Relaxed structures: Immm Na2PtO2(011) on P63/mmc MoTe2(0001)

4 cells of Na2PtO2(011) on 6 of MoTe2(0001), with [3-11] along [11-20]; the film is strained by +2.3% and −2.0% in the plane and +0.5% along its normal. The learned potential PET-MAD placed the film on the substrate, for up to three pairs of terminations. DFT then relaxed up to 6 Å on each side of the interface, with the rest of the substrate held and the rest of the film rigid, and the same atoms of each slab alone.

The strained slab of Immm Na2PtO2(011) alone (40 Na, 40 O and 20 Pt atoms), relaxed in r2SCAN+rVV10:
100
Lattice="-7.0916 0 0 1.7729 -9.2123 0 0 0 32" pbc="T T F"
Na -0.166 -7.566 6.556
Na -2.381 -5.263 6.556
Na -4.598 -2.959 6.556
Na -6.814 -0.656 6.556
O -2.359 -7.433 7.151
O -4.575 -5.13 7.151
O 0.301 -2.827 7.151
O -1.915 -0.524 7.151
Pt -4.299 -7.076 7.758
Pt 0.577 -4.773 7.758
Pt -1.64 -2.47 7.758
Pt -3.856 -0.167 7.758
O -4.019 -9.02 8.378
O 0.856 -6.717 8.377
O -1.36 -4.414 8.377
O -3.576 -2.111 8.378
Na 0.821 -8.929 9.113
Na -1.395 -6.626 9.113
Na -3.611 -4.324 9.113
Na -5.827 -2.02 9.113
Na -3.555 -8.566 10.569
Na -5.771 -6.263 10.568
Na -0.895 -3.96 10.569
Na -3.112 -1.657 10.569
O 1.291 -8.477 11.29
O -0.926 -6.174 11.29
O -3.142 -3.871 11.29
O -5.358 -1.568 11.29
Pt -0.649 -8.123 11.888
Pt -2.865 -5.82 11.888
Pt -5.081 -3.517 11.888
Pt -0.206 -1.214 11.888
O -2.58 -7.749 12.504
O -4.796 -5.446 12.504
O 0.079 -3.143 12.504
O -2.137 -0.84 12.504
Na -4.832 -7.654 13.199
Na 0.043 -5.351 13.199
Na -2.173 -3.048 13.199
Na -4.389 -0.745 13.199
Na -2.122 -7.277 14.689
Na -4.339 -4.974 14.689
Na -6.555 -2.671 14.689
Na -1.679 -0.368 14.689
O -4.372 -7.178 15.38
O 0.504 -4.875 15.38
O -1.712 -2.572 15.38
O -3.928 -0.269 15.38
Pt -4.088 -9.109 15.993
Pt 0.788 -6.806 15.993
Pt -1.429 -4.503 15.993
Pt -3.645 -2.2 15.993
O 1.073 -8.734 16.61
O -1.143 -6.431 16.61
O -3.359 -4.128 16.61
O -5.575 -1.825 16.61
Na -1.179 -8.64 17.305
Na -3.396 -6.337 17.305
Na -5.612 -4.034 17.305
Na -0.736 -1.73 17.305
Na 1.53 -8.263 18.795
Na -0.686 -5.96 18.795
Na -2.902 -3.657 18.795
Na -5.118 -1.354 18.795
O -0.719 -8.164 19.486
O -2.935 -5.861 19.486
O -5.151 -3.558 19.486
O -0.276 -1.255 19.486
Pt -2.651 -7.792 20.099
Pt -4.867 -5.489 20.099
Pt 0.008 -3.186 20.099
Pt -2.208 -0.882 20.099
O -4.582 -7.417 20.716
O 0.293 -5.114 20.716
O -1.923 -2.811 20.716
O -4.139 -0.508 20.716
Na 0.251 -7.34 21.413
Na -1.965 -5.037 21.413
Na -4.181 -2.734 21.413
Na -6.397 -0.431 21.413
Na -4.134 -6.983 22.885
Na 0.741 -4.68 22.885
Na -1.475 -2.377 22.885
Na -3.691 -0.074 22.885
O -4.182 -9.196 23.608
O 0.693 -6.893 23.608
O -1.523 -4.59 23.608
O -3.739 -2.287 23.608
Pt 0.973 -8.835 24.216
Pt -1.243 -6.532 24.216
Pt -3.46 -4.229 24.216
Pt -5.676 -1.926 24.216
O -0.958 -8.471 24.841
O -3.174 -6.168 24.841
O -5.39 -3.865 24.841
O -0.514 -1.562 24.841
Na -3.163 -8.346 25.439
Na -5.379 -6.043 25.439
Na -0.503 -3.74 25.439
Na -2.72 -1.437 25.439
